Relaxed point defects in BiOSe (I4/mmm)

Each is one defect in a periodic cell, named by the atoms that it adds and removes. Nearby atoms may have rearranged, and its site needn't be the most stable one. Unless it was free, the lattice is the bulk crystal's, which may come from another functional.

One Se vacancy (Bi20O20Se19), relaxed in r2SCAN:
59
Lattice="1.9971 -5.9913 7.7707 3.9942 -11.9827 0 15.9769 -7.9884 15.5415" pbc="T T T"
Se 1.997 -5.991 1.093
Bi 3.895 -7.902 2.563
Bi 3.994 -11.983 2.695
O 7.958 -13.96 3.885
O 5.995 -11.968 3.895
O 3.978 -10.025 3.922
O 3.997 -6.005 3.907
O 2.007 -3.967 3.918
Bi 6.044 -14 5.089
Bi 6.011 -9.896 5.07
Bi 6.015 -5.978 5.131
Bi 1.997 -5.991 5.192
Se 7.992 -16.002 6.587
Se 7.948 -11.972 6.63
Se 3.978 -8.009 6.621
Se 8.01 -7.974 6.596
Se 11.983 -15.977 8.946
Se 7.971 -15.941 8.931
Se 7.966 -8.017 8.941
Se 7.972 -11.991 8.971
Se 4.011 -8.011 8.962
Bi 5.912 -10.108 10.322
Bi 9.976 -17.98 10.397
Bi 10.004 -13.974 10.385
Bi 9.986 -9.986 10.417
Bi 9.967 -5.997 10.385
O 11.967 -17.965 11.649
O 15.955 -17.961 11.647
O 8.01 -13.993 11.647
O 11.999 -13.989 11.649
O 9.971 -15.963 11.66
O 13.994 -15.991 11.66
O 9.998 -11.988 11.651
O 8.006 -9.999 11.662
O 11.965 -9.973 11.662
O 9.973 -7.984 11.651
Bi 15.958 -16.066 12.841
Bi 11.957 -19.994 12.881
Bi 11.983 -15.977 12.918
Bi 12.009 -11.959 12.881
Bi 11.959 -8.002 12.902
Se 13.958 -17.989 14.367
Se 17.991 -17.953 14.392
Se 14.02 -13.991 14.401
Se 9.986 -9.986 14.371
Se 13.976 -9.961 14.358
Se 17.957 -17.952 16.733
Se 14.002 -17.945 16.712
Se 13.996 -13.972 16.742
Se 13.998 -10.021 16.702
Bi 16.056 -15.854 18.093
Bi 16.076 -12.069 18.105
Bi 15.986 -19.965 18.168
O 17.97 -19.986 19.436
O 16.007 -17.994 19.426
O 15.974 -13.966 19.448
O 19.987 -21.929 19.464
O 17.964 -16.004 19.46
Bi 17.922 -17.954 20.631
